Relaxed structures: amorphous SiO2/HfO2 with an oxide layer of 50% Ho and 50% Tc

Each slab has the added oxide between SiO2 below and HfO2 above. Learned potentials melted, quenched and relaxed it. DFT then relaxed only its middle, for up to 12 steps.

A slab (Hf24Ho4O116Si24Tc4), relaxed in r2SCAN:
172
Lattice="10.5 0 0 0 10.5 0 0 0 31" pbc="T T F"
O 3.506 0.895 5.271
O 6.03 0.002 5.398
O 0.724 1.404 5.421
O 8.492 1.073 5.499
O 3.828 8.836 5.71
Si 4.524 10.298 5.934
Si 2.151 1.126 6.154
Si 7.138 0.727 6.344
Si 9.848 1.529 6.279
O 7.426 4.479 6.327
O 1.508 7.546 6.272
O 4.62 3.964 6.383
O 1.972 4.996 6.48
O 9.909 5.659 6.562
O 9.697 3.078 6.685
Si 2.565 8.672 6.754
O 6.497 2.115 6.915
Si 0.924 6.165 6.946
O 1.912 10.171 6.876
O 2.488 2.455 7.05
Si 6.124 3.7 6.986
Si 8.919 4.444 7.033
Si 3.104 3.962 7.051
O 7.571 10.186 7.528
O 4.598 0.019 7.572
O 9.974 0.565 7.592
O 3.237 8.404 8.229
Si 8.942 10.105 8.41
O 6.092 4.233 8.53
O 3.309 4.565 8.516
O 0.801 6.593 8.515
O 9.435 8.549 8.644
O 8.658 4.427 8.652
Si 4.135 9.627 8.857
Si 0.011 7.642 9.421
Si 7.339 4.3 9.617
O 5.418 8.97 9.567
O 3.441 0.251 9.812
O 8.868 0.17 9.92
Si 3.094 4.387 10.102
O 1.03 8.574 10.325
O 2.702 2.851 10.541
O 7.001 5.665 10.453
O 7.515 3.149 10.774
O 4.503 4.898 10.803
O 1.994 5.358 10.8
O 9.775 7.02 10.751
Si 3.581 1.448 10.918
Si 5.882 8.849 11.102
O 7.472 8.905 11.246
O 4.952 2.157 11.272
Si 5.722 5.83 11.408
Si 8.578 10.081 11.411
O 5.324 7.397 11.629
Si 0.189 8.07 11.665
O 5.255 9.984 12.003
O 8.023 0.853 12.207
O 9.823 9.343 12.185
Si 7.715 2.438 12.256
O 3.045 0.786 12.35
Si 1.715 5.665 12.394
O 1.095 7.16 12.63
O 9.033 3.092 12.932
Ho 4.421 3.606 12.872
O 0.717 4.5 12.907
O 5.788 5.348 12.939
Si 4.126 10.297 13.148
O 3.102 5.509 13.201
O 6.475 2.627 13.316
O 3.637 8.86 13.644
Si 9.812 4.28 13.661
O 8.937 5.667 13.667
Ho 4.561 7.005 14.041
O 4.878 0.693 14.266
Si 5.751 1.991 14.734
O 4.654 3.187 14.991
O 9.977 4.241 15.286
O 1.209 7.593 15.256
O 8.934 7.682 15.273
Tc 8.837 6.039 15.549
O 5.942 8.125 15.472
O 6.892 1.679 15.755
O 7.234 5.637 15.866
O 3.558 6.318 16.026
O 3.231 9.123 16.42
O 10.457 1.685 16.497
Tc 2.392 7.668 16.45
O 9.696 5.814 17.091
Tc 6.205 8.58 17.135
O 0.564 9.661 17.079
Ho 3.71 4.168 17.318
O 5.923 10.241 17.271
Hf 10.284 3.807 17.544
O 7.802 8.119 17.529
O 1.787 3.431 17.59
Tc 10.255 0.487 17.732
O 8.491 3.144 17.729
O 8.538 0.253 17.799
Hf 6.966 1.964 17.767
O 5.148 2.779 17.834
O 1.688 7.349 17.961
O 5.087 7.607 18.035
O 0.265 1.662 18.99
O 6.489 1.26 19.55
O 0.088 4.258 19.503
O 3.434 4.197 19.582
O 10.411 9.679 19.6
O 6.538 4.038 19.685
O 3.307 1.645 19.757
O 10.424 6.959 19.789
Ho 8.678 8.216 19.762
O 6.61 9.071 19.771
O 3.243 9.375 19.837
Hf 1.724 2.902 19.948
O 3.231 6.863 19.875
Hf 5.06 2.709 20.103
Hf 1.562 7.996 20.228
Hf 4.859 8.12 20.208
O 8.284 6.422 20.852
Hf 10.194 5.423 21.182
O 5.275 6.463 21.238
Hf 6.832 0.14 21.256
Hf 3.229 0.259 21.309
O 8.521 1.233 21.255
O 1.399 1.381 21.343
Hf 6.898 5.078 21.295
Hf 3.332 5.426 21.308
Hf 10.186 0.257 21.372
O 5.069 1.261 21.586
O 1.664 4.016 21.641
O 1.523 6.521 21.636
O 8.594 9.242 21.709
O 4.94 3.969 21.777
O 8.648 4.121 21.817
O 1.508 9.316 21.785
O 4.956 9.271 21.812
O 3.284 5.187 23.417
O 6.788 5.186 23.413
O 10.299 5.186 23.417
O 3.292 10.435 23.425
O 6.796 10.436 23.427
O 10.297 10.437 23.421
O 3.295 2.659 23.618
O 6.8 2.661 23.615
O 10.298 2.66 23.62
O 3.291 7.91 23.619
O 6.793 7.91 23.61
O 10.292 7.911 23.613
Hf 1.546 3.777 23.906
Hf 5.045 3.776 23.899
Hf 8.549 3.774 23.902
Hf 1.541 9.028 23.906
Hf 5.043 9.027 23.909
Hf 8.544 9.028 23.905
Hf 3.297 1.19 25.009
Hf 6.798 1.193 25.009
Hf 10.298 1.188 25.009
Hf 3.289 6.438 25.003
Hf 6.79 6.44 24.998
Hf 10.292 6.441 25.002
O 1.548 2.339 25.436
O 5.049 2.34 25.428
O 8.547 2.34 25.436
O 1.542 5.148 25.379
O 5.039 5.147 25.368
O 8.542 5.149 25.369
O 1.538 7.59 25.432
O 5.043 7.587 25.431
O 8.539 7.59 25.43
O 1.544 10.396 25.381
O 5.046 10.397 25.382
O 8.551 10.397 25.379

A slab (Hf24Ho4O116Si24Tc4), relaxed in r2SCAN:
172
Lattice="10.5 0 0 0 10.5 0 0 0 31" pbc="T T F"
O 4.682 3.587 5.384
O 3.889 1.062 5.468
O 7.399 4.626 5.496
O 5.248 6.187 5.461
O 4.439 8.883 5.558
O 2.062 2.992 5.82
O 0.279 1.008 5.9
Si 5.783 4.693 5.879
Si 3.622 2.554 6.107
O 9.86 3.636 6.072
O 9.553 6.292 6.23
O 8.658 9.953 6.157
Si 5.192 7.603 6.256
Si 4.602 10.347 6.265
O 6.201 0.14 6.433
Si 0.587 2.57 6.392
Si 8.778 4.847 6.396
O 6.732 8.081 6.533
O 0.325 8.695 6.667
Si 10.162 10.208 6.698
Si 7.301 9.563 6.935
Si 10.303 7.266 7.321
O 5.727 4.439 7.471
O 4.367 7.405 7.626
O 3.867 2.398 7.726
O 4.069 10.345 7.81
O 8.222 4.952 7.943
O 1.017 6.368 7.937
O 0.714 2.523 8.008
O 10.142 0.188 8.252
O 7.586 9.566 8.538
Si 6.739 4.906 8.629
O 9.318 7.638 8.565
Si 4.22 1.172 8.752
Si 10.347 1.604 9.019
Si 4.479 6.776 9.099
O 8.898 2.283 9.232
O 3.224 5.772 9.292
O 5.978 6.174 9.262
O 5.687 1.417 9.379
Si 1.615 6.029 9.459
Si 8.511 8.656 9.52
O 6.829 3.854 9.834
O 3.218 0.931 10.008
O 0.894 4.699 10.105
O 4.43 7.978 10.182
O 0.603 1.467 10.407
Si 8.077 3.026 10.403
O 9.399 9.606 10.494
O 1.447 7.181 10.595
O 7.73 7.696 10.592
Si 6.065 1.092 10.931
O 6.101 9.968 11.008
O 9.011 4.09 11.166
O 7.433 1.844 11.333
Si 4.965 8.841 11.413
Si 0.056 4.479 11.496
Si 3.46 0.733 11.612
O 4.839 1.557 11.908
Si 0.701 1.62 12.002
O 3.721 9.677 12.011
Si 9.67 9.556 12.094
Si 7.415 7.829 12.169
Si 1.184 7.14 12.255
O 0.537 3.181 12.37
O 0.141 5.825 12.37
O 2.195 1.212 12.461
O 5.825 7.926 12.458
O 0.295 8.506 12.502
O 10.113 0.546 12.594
O 8.271 9.058 12.797
O 7.91 6.439 12.908
O 2.351 7.06 13.302
O 8.141 3.914 13.85
Tc 7.998 5.46 14.446
O 5.441 0.672 14.717
O 0.61 1.641 14.782
O 6.389 5.942 14.949
O 9.47 6.225 15.126
O 1.919 9.653 15.264
O 9.607 9.773 15.338
Tc 0.574 0.178 15.582
O 2.469 2.912 15.978
O 2.375 5.644 16.116
Tc 5.384 0.214 16.314
O 7.992 4.688 16.446
O 4.292 9.409 16.454
Ho 2.555 7.798 16.626
O 6.998 10.226 16.804
Tc 2.475 4.177 17.066
Ho 6.027 5.604 17.082
O 4.733 1.532 17.227
Hf 9.588 5.655 17.166
O 0.519 0.44 17.303
O 4.209 4.325 17.405
O 4.372 6.998 17.437
O 0.374 7.346 17.377
Ho 8.9 9.157 17.416
O 0.624 4.307 17.464
O 7.932 7.131 17.545
O 2.511 3.193 18.856
O 2.458 8.358 18.938
O 9.03 0.327 19.04
O 2.616 0.645 19.209
Ho 0.668 1.889 19.225
O 9.25 3.016 19.205
O 6.036 3.09 19.19
O 9.461 5.766 19.235
O 2.42 5.853 19.202
O 5.954 0.575 19.341
O 6.038 5.792 19.268
O 6 8.295 19.319
O 9.434 8.303 19.355
Hf 4.271 1.851 19.465
Hf 0.766 7.185 19.53
Hf 4.215 7.169 19.472
Hf 7.636 1.883 19.671
Hf 7.672 7.16 19.696
Hf 2.429 4.508 20.723
Hf 2.459 9.825 20.699
O 0.748 3.389 20.845
Hf 5.932 4.432 20.786
Hf 9.455 4.382 20.776
Hf 5.923 9.71 20.805
Hf 9.449 9.782 20.802
O 4.136 3.337 20.878
O 0.788 8.637 20.931
O 4.116 8.644 20.922
O 0.611 0.64 21.089
O 7.667 3.319 21.142
O 7.707 8.628 21.118
O 4.214 0.672 21.216
O 7.717 5.835 21.231
O 0.688 5.906 21.19
O 4.218 5.88 21.16
O 7.739 0.646 21.272
O 2.443 4.745 22.885
O 5.942 4.745 22.884
O 9.437 4.747 22.887
O 2.452 9.995 22.881
O 5.954 9.995 22.886
O 9.448 9.997 22.882
O 2.445 2.025 23.075
O 5.946 2.023 23.082
O 9.445 2.027 23.079
O 2.446 7.274 23.079
O 5.949 7.274 23.081
O 9.447 7.275 23.08
Hf 0.695 0.912 23.361
Hf 4.196 0.91 23.365
Hf 7.696 0.91 23.368
Hf 0.695 6.161 23.368
Hf 4.196 6.161 23.366
Hf 7.695 6.16 23.369
Hf 2.443 3.496 24.468
Hf 5.942 3.498 24.47
Hf 9.443 3.497 24.472
Hf 2.449 8.748 24.467
Hf 5.951 8.748 24.471
Hf 9.449 8.748 24.469
O 0.688 4.792 24.841
O 4.191 4.795 24.842
O 7.686 4.792 24.845
O 0.699 10.044 24.834
O 4.2 10.046 24.842
O 7.702 10.044 24.844
O 0.695 2.349 24.892
O 4.19 2.353 24.891
O 7.694 2.35 24.896
O 0.7 7.602 24.895
O 4.198 7.604 24.891
O 7.7 7.6 24.896

A slab (Hf24Ho4O116Si24Tc4), relaxed in r2SCAN:
172
Lattice="10.5 0 0 0 10.5 0 0 0 31" pbc="T T F"
O 6.951 3.549 5.314
O 6.337 0.711 5.384
O 8.089 6.135 5.64
O 4.456 2.57 5.685
O 9.718 8.455 5.697
Si 6.037 2.273 5.826
O 1.895 8.942 5.848
O 7.079 8.586 5.866
O 0.237 0.528 5.991
Si 8.378 7.651 6.232
O 2.039 2.406 6.321
Si 7.242 4.876 6.287
Si 0.393 9.435 6.29
Si 6.135 9.835 6.306
O 3.613 6.975 6.376
O 4.548 9.423 6.356
O 5.799 5.492 6.68
Si 3.227 8.515 6.703
O 9.952 2.892 6.812
Si 0.662 1.818 6.897
Si 3.451 2.865 6.941
O 3.433 4.455 7.223
Si 4.321 5.8 7.246
O 6.229 2.314 7.423
O 8.01 4.345 7.631
O 8.595 7.397 7.819
O 6.647 10.227 7.803
O 0.296 9.447 7.903
Si 8.977 3.139 8.095
O 2.76 8.645 8.277
Si 6.831 1.205 8.424
O 3.767 2.085 8.358
O 0.946 1.65 8.508
O 8.358 1.677 8.526
O 4.397 6.359 8.743
Si 1.286 8.733 8.965
O 0.512 7.299 9.142
Si 9.361 7.418 9.236
O 9.814 3.453 9.448
O 5.988 1.528 9.763
Si 4.545 2.312 9.768
Si 0.607 2.531 9.831
O 4.633 3.908 10.029
O 8.873 6.139 10.081
O 8.99 8.765 10.116
Si 4.335 5.528 10.172
O 1.703 3.614 10.281
O 1.436 9.555 10.318
O 2.875 5.77 10.874
O 0.482 1.466 11.037
O 3.821 1.51 10.978
O 5.572 6.093 11.041
Si 0.998 0.019 11.534
Si 1.738 4.727 11.483
Si 9.225 5.962 11.66
O 0.198 5.266 11.779
Si 9.006 8.914 11.752
Si 3.897 0.5 12.242
O 4.895 9.69 12.197
O 7.857 5.366 12.331
O 9.329 7.444 12.323
O 7.574 9.485 12.276
O 10.199 9.887 12.269
O 2.334 0.091 12.47
Si 6.292 5.886 12.491
O 2.314 4.1 12.833
Si 6.181 9.033 12.988
O 6.229 7.418 13.131
O 5.486 4.843 13.387
O 4.465 1.353 13.521
Ho 3.925 3.583 13.982
O 6.1 9.599 14.553
O 10.09 1.786 14.674
O 0.141 7.72 14.653
O 1.124 10.094 14.949
O 8.662 4.045 15.007
O 8.811 9.836 15.195
Hf 4.699 0.484 15.44
O 2.465 6.48 15.408
Tc 10.228 0.327 15.482
O 2.969 1.821 15.502
O 8.228 6.818 15.865
Tc 0.881 6.856 15.881
O 3.595 4.175 16.079
Tc 8.206 5.063 16.24
O 10.469 5.411 16.163
Hf 7.254 8.621 16.226
O 3.577 9.691 16.224
O 6.499 4.83 16.277
O 5.311 2.081 16.641
O 5.767 7.545 16.927
Tc 2.712 2.784 17
O 1.097 3.142 16.963
O 5.929 10.299 17.147
O 10.393 0.579 17.242
O 0.849 7.767 17.377
Ho 4.741 5.494 17.544
Si 6.175 1.33 17.803
O 7.766 1.545 17.84
O 8.24 9.095 17.797
O 8.61 4.532 17.854
Hf 4.368 8.811 17.867
O 3.442 7.074 18.034
O 2.85 1.417 18.128
O 3.28 3.93 18.454
Hf 9.035 0.091 18.765
O 2.912 9.384 19.177
O 5.746 1.867 19.311
O 5.944 5.082 19.374
Ho 1.855 7.48 19.414
O 5.565 9.061 19.498
Ho 7.548 3.453 19.615
O 0.288 9.591 19.595
O 0.754 5.566 19.704
Hf 1.995 0.474 19.91
O 1.208 2.405 19.901
O 8.934 1.671 20.109
Hf 2.288 4.262 20.201
O 3.34 6.034 20.493
O 8.32 9.684 20.522
O 9.057 4.071 21.032
O 3.439 0.861 21.112
Hf 6.503 9.057 21.098
Hf 5.139 5.438 21.189
Hf 5.006 1.983 21.312
Hf 10.286 2.372 21.328
O 3.852 3.684 21.307
Hf 10.097 5.741 21.344
O 8.918 7.289 21.257
Hf 10.028 8.972 21.389
O 0.706 0.417 21.722
O 6.35 3.716 21.673
O 0.97 7.5 21.67
O 6.244 0.42 21.841
O 6.122 7.196 21.772
O 1.018 4.025 21.86
O 5.036 2.123 23.441
O 10.287 2.122 23.434
O 5.036 5.622 23.442
O 10.287 5.623 23.436
O 5.037 9.121 23.441
O 10.288 9.122 23.436
O 2.314 2.117 23.636
O 7.562 2.118 23.637
O 2.314 5.618 23.635
O 7.563 5.618 23.636
O 2.315 9.118 23.633
O 7.565 9.117 23.637
Hf 1.202 0.367 23.92
Hf 6.452 0.366 23.926
Hf 1.202 3.868 23.919
Hf 6.45 3.868 23.925
Hf 1.202 7.367 23.919
Hf 6.451 7.367 23.925
Hf 3.787 2.116 25.026
Hf 9.039 2.117 25.02
Hf 3.786 5.617 25.025
Hf 9.038 5.617 25.021
Hf 3.787 9.116 25.024
Hf 9.039 9.116 25.023
O 2.642 0.367 25.448
O 5.083 0.369 25.398
O 7.894 0.367 25.448
O 10.334 0.371 25.393
O 2.642 3.868 25.447
O 5.083 3.869 25.399
O 7.894 3.868 25.447
O 10.334 3.869 25.392
O 2.641 7.367 25.446
O 5.082 7.37 25.399
O 7.893 7.366 25.45
O 10.335 7.37 25.393

A slab (Hf24Ho4O116Si24Tc4), relaxed in r2SCAN:
172
Lattice="10.5 0 0 0 10.5 0 0 0 31" pbc="T T F"
O 7.549 8.555 5.344
O 9.002 6.321 5.526
O 10.416 8.448 5.481
O 5.518 10.246 5.688
O 6.22 2.295 5.876
Si 8.935 7.883 5.885
O 3.552 1.296 5.986
O 8.865 1.651 6.069
O 2.024 6.709 6.138
O 2.268 9.375 6.097
O 0.997 1.225 6.214
O 8.237 4.099 6.335
O 0.493 4.634 6.284
Si 5.123 1.172 6.366
Si 1.264 8.144 6.385
Si 6.49 9.203 6.423
Si 2.34 0.419 6.62
Si 7.66 2.62 6.588
Si 9.44 5.14 6.554
Si 10.136 1.412 7.039
Si 1.809 5.321 7.004
O 3.163 4.462 7.307
O 5.609 8.139 7.279
O 8.773 8.165 7.494
O 7.305 10.165 7.471
O 9.89 0.076 7.917
O 0.75 8.021 7.934
O 5.156 1.197 8.004
O 9.471 5.821 8.031
O 10.246 2.674 8.068
O 2.434 0.303 8.23
O 7.465 2.416 8.192
Si 8.641 9.618 8.196
O 1.423 5.681 8.557
O 5.323 3.706 8.704
Si 4.047 4.688 8.699
O 4.529 6.225 8.71
Si 0.167 6.698 8.73
Si 5.025 7.752 8.755
Si 6.013 2.256 8.901
O 3.753 8.69 9.171
Si 2.899 10.042 9.602
Si 10.444 2.513 9.707
O 8.409 9.38 9.756
O 6.156 7.961 9.866
O 1.54 2.586 10.001
O 3.355 4.431 10.126
O 10.289 7.138 10.174
O 9.99 1.04 10.287
O 6.383 1.797 10.388
O 9.796 3.801 10.509
O 1.544 9.89 10.526
O 3.849 0.403 10.62
Si 7.278 8.712 10.716
Si 2.395 3.515 11.014
Si 0.208 10.414 11.312
Si 9.623 7.436 11.598
O 8.011 7.577 11.597
O 6.716 9.915 11.603
Si 6.679 1.028 11.784
O 1.419 4.456 11.895
O 10.14 8.966 11.933
O 3.213 2.559 12.015
Si 10.296 4.454 11.956
Si 3.817 1.061 12.121
O 9.887 5.999 12.35
O 8.018 1.516 12.526
O 0.16 0.876 12.639
O 5.344 1.267 12.661
O 9.762 3.416 13.07
O 3.013 0.194 13.218
Si 9.455 1.817 13.278
O 4.974 3.423 14.427
O 5.149 9.741 14.571
O 9.397 1.53 14.835
O 7.914 9.665 14.778
O 2.39 3.296 15.062
Hf 2.935 10.218 15.147
O 6.534 6.729 15.165
O 9.214 6.194 15.332
Tc 6.505 10.219 15.497
O 6.419 1.464 15.554
O 1.113 9.785 15.624
Tc 3.937 3.369 15.717
Tc 7.732 6.043 16.121
O 3.479 1.343 16.214
O 7.337 4.331 16.439
O 3.937 4.991 16.425
O 3.404 8.735 16.425
Ho 10.024 0.482 16.531
O 0.643 4.887 16.95
O 6.196 9.305 16.97
O 9.338 2.85 17.256
Ho 1.09 8.125 17.303
O 7.919 0.595 17.378
Hf 7.186 2.468 17.378
O 5.015 2.861 17.357
O 9.602 8.95 17.365
O 1.161 1.792 17.495
O 7.85 6.94 17.585
Tc 0.411 3.443 17.8
Hf 4.155 8.761 18.279
Hf 3.368 1.707 18.372
O 2.401 3.629 18.363
O 3.162 6.958 18.5
Hf 7.945 9.204 18.517
O 1.874 9.713 18.517
Hf 3.955 5.028 18.601
O 4.65 0.206 18.837
O 5.911 8.053 18.945
O 5.852 5.223 19.056
O 7.437 2.701 19.335
O 0.661 7.023 19.283
O 0.079 3.744 19.447
O 9.743 0.025 19.552
O 4.292 3.138 19.767
O 7.121 10.384 19.978
O 2.526 1.333 20.136
O 8.381 8.01 20.105
Hf 1.079 10.373 20.313
Hf 6.652 6.797 20.397
O 3.518 8.819 20.371
O 3.157 5.346 20.451
Hf 2.3 7.145 20.514
Hf 6.039 3.561 20.552
O 8.26 5.512 20.567
Hf 9.773 6.689 20.81
Hf 5.269 10.239 20.788
Ho 8.608 1.151 20.95
Ho 2.002 3.462 20.87
O 0.801 8.563 21.327
O 0.368 1.612 21.358
O 5.966 1.654 21.397
O 0.765 5.384 21.398
O 5.802 5.281 21.481
O 5.956 8.511 21.453
O 4.407 3.433 23.008
O 9.659 3.436 22.998
O 4.408 6.93 23.008
O 9.659 6.928 22.998
O 4.412 10.429 23.006
O 9.662 10.428 22.998
O 1.687 3.424 23.2
O 6.933 3.428 23.203
O 1.687 6.924 23.202
O 6.936 6.927 23.204
O 1.689 10.425 23.197
O 6.936 10.427 23.199
Hf 0.577 1.674 23.482
Hf 5.824 1.677 23.492
Hf 0.573 5.175 23.485
Hf 5.821 5.178 23.493
Hf 0.576 8.673 23.483
Hf 5.825 8.678 23.491
Hf 3.157 3.423 24.592
Hf 8.411 3.428 24.586
Hf 3.159 6.923 24.592
Hf 8.412 6.926 24.587
Hf 3.159 10.424 24.59
Hf 8.413 10.426 24.584
O 2.012 1.672 25.014
O 4.455 1.677 24.963
O 7.267 1.677 25.013
O 9.706 1.679 24.952
O 2.011 5.172 25.015
O 4.452 5.178 24.966
O 7.265 5.177 25.017
O 9.705 5.18 24.959
O 2.012 8.675 25.014
O 4.454 8.676 24.963
O 7.266 8.679 25.014
O 9.707 8.676 24.954

A slab (Hf24Ho4O116Si24Tc4), relaxed in r2SCAN:
172
Lattice="10.5 0 0 0 10.5 0 0 0 31" pbc="T T F"
O 5.884 4.93 5.307
O 6.747 2.186 5.394
O 7.482 9.965 5.459
O 4.007 6.961 5.592
O 6.456 7.503 5.605
O 4.28 2.982 5.756
O 2.08 8.963 5.8
O 2.395 1.121 5.875
O 1.597 6.34 5.929
Si 5.82 3.424 5.963
O 1.711 3.65 5.959
Si 5.43 6.338 6.035
Si 7.099 0.85 6.26
Si 2.645 7.499 6.281
O 8.898 7.745 6.318
Si 7.484 8.54 6.271
Si 2.865 2.581 6.396
O 9.919 5.189 6.379
Si 1.023 4.974 6.571
Si 1.762 10.338 6.63
O 0.201 0.15 6.96
O 5.765 0.5 7.16
Si 9.241 6.435 7.208
O 8.332 1.097 7.28
O 6.34 3.605 7.504
O 5.428 6.012 7.65
O 7.07 8.876 7.819
O 7.943 5.783 7.899
O 2.886 7.628 7.886
O 3.097 2.569 7.996
Si 9.657 0.679 8.09
O 2.472 10.2 8.074
O 1.308 4.886 8.173
Si 6.574 5.019 8.287
O 10.321 6.966 8.329
Si 6.027 9.979 8.41
Si 3.154 8.936 8.808
O 10.076 2.051 8.884
O 4.735 9.194 8.938
Si 0.495 5.776 9.251
O 9.48 10.316 9.453
Si 3.024 2.572 9.647
O 6.66 0.132 9.752
O 9.887 4.618 9.808
O 6.392 4.905 9.862
Si 10.489 3.123 9.981
O 1.594 3.23 10.149
O 4.393 3.233 10.186
O 2.539 8.698 10.275
O 2.895 1.171 10.498
O 1.166 6.325 10.543
Si 9.63 0.583 10.922
Si 5.637 3.934 10.994
O 9.635 2.288 11.15
Si 6.826 10.249 11.343
O 0.592 0.179 11.45
O 6.882 3.058 11.582
O 6.585 8.679 11.735
O 8.381 0.087 11.771
Si 2.052 0.775 11.836
Si 2.616 8.41 11.88
O 5.118 4.932 12.116
O 5.802 0.504 12.307
Ho 10.457 6.343 12.273
O 4.045 7.787 12.315
O 8.301 5.63 12.357
Ho 6.278 6.635 12.415
O 2.861 10.018 12.507
Hf 8.429 3.613 12.704
O 0.19 4.237 12.685
O 1.329 7.909 12.659
O 1.79 1.984 12.91
Ho 4.939 9.436 13.36
Si 0.614 2.917 13.563
O 9.68 2.274 13.812
O 7.6 3.965 14.471
O 6.03 7.65 14.454
O 10.43 6.377 14.663
O 4.073 0.849 14.794
O 1.262 3.574 14.982
O 2.418 5.876 15.058
O 3.555 8.861 15.439
Tc 0.837 5.272 15.596
Si 8.052 4.582 15.87
O 7.678 6.181 15.916
Si 6.304 7.032 15.917
O 9.646 4.465 16.184
Tc 3.778 10.448 16.199
O 5.138 5.906 16.354
O 7.624 1.297 16.625
Ho 3.206 6.948 16.863
O 5.312 0.133 17.043
O 2.464 0.629 17.026
O 7.15 3.873 17.07
O 6.2 8.119 17.133
O 1.188 5.889 17.212
O 3.828 3.269 17.693
Hf 5.316 4.531 17.919
O 3.618 8.885 17.985
Tc 7.479 1.921 18.163
O 8.716 6.318 18.327
O 3.92 5.877 18.638
O 8.92 2.599 18.652
Hf 5.633 9.272 18.688
O 5.986 2.636 18.865
O 7.341 0.406 19.3
Hf 3.52 2.258 19.348
O 4.4 0.464 19.421
O 6.596 5.069 19.61
Hf 2.73 9.571 19.721
O 1.978 1.072 19.825
O 6.867 7.709 19.763
O 1.664 4.126 19.943
Tc 8.185 6.21 19.887
O 0.67 9.488 19.86
O 2.127 7.514 20.046
Hf 2.923 5.668 20.387
O 4.545 8.698 20.384
O 9.098 4.823 20.529
O 4.239 3.681 20.579
O 9.243 7.353 20.744
O 9.652 2.107 21.161
Hf 0.579 8.041 21.311
Hf 0.635 0.717 21.35
Hf 7.975 0.69 21.401
Hf 0.365 3.941 21.411
Hf 5.915 4.297 21.466
Hf 5.81 7.737 21.532
O 4.532 6.057 21.551
O 9.522 9.994 21.665
O 6.976 2.564 21.87
O 1.319 5.931 21.853
O 7.064 6.041 21.92
O 6.88 9.55 21.931
O 1.605 2.494 22.018
O 1.909 9.55 21.958
O 0.465 0.795 23.583
O 5.716 0.793 23.585
O 0.461 4.283 23.593
O 5.712 4.282 23.587
O 0.464 7.781 23.582
O 5.715 7.783 23.58
O 2.99 0.786 23.774
O 8.24 0.789 23.781
O 2.986 4.282 23.787
O 8.237 4.286 23.79
O 2.986 7.779 23.771
O 8.237 7.787 23.778
Hf 1.87 2.533 24.073
Hf 7.122 2.537 24.075
Hf 1.869 6.03 24.072
Hf 7.122 6.035 24.069
Hf 1.874 9.533 24.06
Hf 7.124 9.537 24.068
Hf 4.456 0.782 25.164
Hf 9.709 0.786 25.168
Hf 4.457 4.28 25.17
Hf 9.706 4.285 25.176
Hf 4.455 7.78 25.159
Hf 9.706 7.786 25.165
O 0.498 2.532 25.547
O 5.746 2.534 25.544
O 0.496 6.037 25.544
O 5.745 6.034 25.536
O 0.497 9.537 25.527
O 5.745 9.534 25.532
O 3.306 2.528 25.599
O 8.558 2.535 25.604
O 3.307 6.035 25.596
O 8.556 6.041 25.598
O 3.307 9.53 25.585
O 8.559 9.536 25.596
